Relaxed structures: P-3m1 Ag2BaS2(10-11) on P-3m1 Mg3Sb2(10-11)

1 cell of Ag2BaS2(10-11) on 1 of Mg3Sb2(10-11), with [1-210] along [1-210]; the film is strained by +4.7% and +1.0% in the plane and −2.4% along its normal. The learned potential PET-MAD placed the film on the substrate, for up to three pairs of terminations. DFT then relaxed up to 6 Å on each side of the interface, with the rest of the substrate held and the rest of the film rigid, and the same atoms of each slab alone.

The interface (14 Ag, 7 Ba, 21 Mg, 14 S and 14 Sb atoms), relaxed in r2SCAN+rVV10:
70
Lattice="4.5591 0 0 -2.2795 8.2143 0 0 0 60.48" pbc="T T F"
Mg -0.003 1.534 7.84
Sb 2.276 3.074 8.209
Mg -0.001 5.121 8.894
Sb 2.277 7.112 8.851
Mg 2.276 0.375 9.69
Mg 2.282 3.335 11.041
Sb -0.001 4.881 11.767
Mg 2.284 6.996 11.974
Sb 2.28 0.794 12.473
Mg 0 2.308 13.143
Mg 0 5.255 14.53
Sb 2.279 6.769 15.201
Mg 2.28 0.623 15.568
Sb 0 2.692 15.935
Mg 2.279 4.206 16.606
Mg 2.28 7.153 17.992
Sb 2.28 0.453 18.663
Mg 0 2.521 19.03
Sb 2.279 4.589 19.397
Mg 0 6.104 20.068
Mg 2.28 0.836 21.455
Sb 0 2.35 22.125
Mg 2.279 4.419 22.492
Sb 0 6.487 22.859
Mg 2.28 8.002 23.53
Mg 0 2.734 24.917
Sb 2.285 4.25 25.6
Mg -0.001 6.328 25.923
Sb -0.007 0.138 26.316
Mg 2.276 1.665 26.951
Mg 2.282 4.683 28.391
Sb 0.006 6.162 29.209
Mg 2.28 8.114 29.554
Sb 2.271 2.07 29.692
Mg -0.003 3.594 30.569
Ag -0.002 6.224 32
S 2.278 7.549 32.624
Ba 2.279 1.393 32.962
S -0.001 3.708 33.064
Ag 2.279 5.114 33.636
Ag 2.277 7.937 35.288
S 2.282 1.106 36.003
Ba 0.003 3.318 36.139
S 2.283 5.51 36.305
Ag 0 6.874 36.99
Ag 2.284 1.589 38.565
S 0.006 2.913 39.223
Ba 2.283 5.111 39.408
S 0 7.304 39.593
Ag 0 0.426 40.251
Ag 0.005 3.355 41.826
S 2.285 4.679 42.484
Ba 0.003 6.877 42.669
S 0 0.856 42.854
Ag 2.28 2.192 43.512
Ag 2.284 5.121 45.086
S 0.006 6.445 45.745
Ba 0.003 0.429 45.929
S 2.28 2.622 46.115
Ag 0 3.958 46.773
Ag 0.005 6.887 48.347
S 0.007 0.01 48.966
Ba 2.283 2.24 49.205
S 0.002 4.421 49.434
Ag 2.275 5.783 50.118
Ag 0.003 0.604 51.486
S 2.288 1.829 52.283
Ba 0.007 4.025 52.528
Ag 0.004 7.441 52.509
S 2.286 6.189 52.694

The slab of P-3m1 Mg3Sb2(10-11) alone (21 Mg and 14 Sb atoms), relaxed in r2SCAN+rVV10:
35
Lattice="4.5591 0 0 -2.2795 8.2143 0 0 0 35.84" pbc="T T F"
Mg -0.003 1.534 6.74
Sb 2.276 3.074 7.109
Mg -0.001 5.121 7.794
Sb 2.277 7.112 7.751
Mg 2.276 0.375 8.589
Mg 2.282 3.335 9.94
Sb -0.001 4.881 10.666
Mg 2.284 6.996 10.874
Sb 2.28 0.794 11.372
Mg 0 2.308 12.043
Mg 0 5.255 13.43
Sb 2.279 6.769 14.1
Mg 2.28 0.623 14.467
Sb 0 2.692 14.835
Mg 2.279 4.206 15.505
Mg 2.28 7.153 16.892
Sb 2.28 0.453 17.563
Mg 0 2.521 17.93
Sb 2.279 4.589 18.297
Mg 0 6.104 18.968
Mg 2.28 0.836 20.354
Sb 0 2.35 21.025
Mg 2.279 4.419 21.392
Sb 0 6.487 21.759
Mg 2.28 8.002 22.43
Mg 0 2.734 23.816
Sb 2.283 4.245 24.49
Mg -0.002 6.258 24.998
Sb -0.007 0.17 25.189
Mg 2.276 1.706 25.927
Mg 2.276 4.666 27.273
Sb 0 6.126 28.145
Mg 2.277 8.117 28.059
Sb 2.27 1.961 28.757
Mg -0.007 3.491 29.128

The strained slab of P-3m1 Ag2BaS2(10-11) alone (14 Ag, 7 Ba and 14 S atoms), relaxed in r2SCAN+rVV10:
35
Lattice="4.5591 0 0 -2.2795 8.2143 0 0 0 33.6" pbc="T T F"
S 2.29 7.516 6.813
Ba 2.292 1.475 6.959
Ag 0.009 6.276 6.975
S 0.013 3.681 7.187
Ag 2.29 4.888 7.958
Ag 2.297 7.939 9.385
S 2.293 1.084 10.043
Ba 0.013 3.271 10.272
S 2.291 5.5 10.484
Ag 0.012 6.844 11.119
Ag 2.296 1.559 12.693
S 0.017 2.883 13.352
Ba 2.295 5.081 13.537
S 0.012 7.274 13.722
Ag 0.012 0.396 14.38
Ag 0.016 3.325 15.954
S 2.297 4.649 16.613
Ba 0.015 6.847 16.797
S 0.012 0.826 16.983
Ag 2.291 2.162 17.64
Ag 2.296 5.091 19.215
S 0.017 6.415 19.873
Ba 0.015 0.399 20.058
S 2.292 2.592 20.244
Ag 0.012 3.928 20.901
Ag 0.016 6.857 22.476
S -2.261 8.194 23.095
Ba 2.294 2.209 23.334
S 0.014 4.391 23.563
Ag 2.287 5.753 24.246
Ag 0.015 0.574 25.614
S 2.3 1.799 26.412
Ag 0.015 7.411 26.637
Ba 0.018 3.995 26.657
S 2.297 6.159 26.823
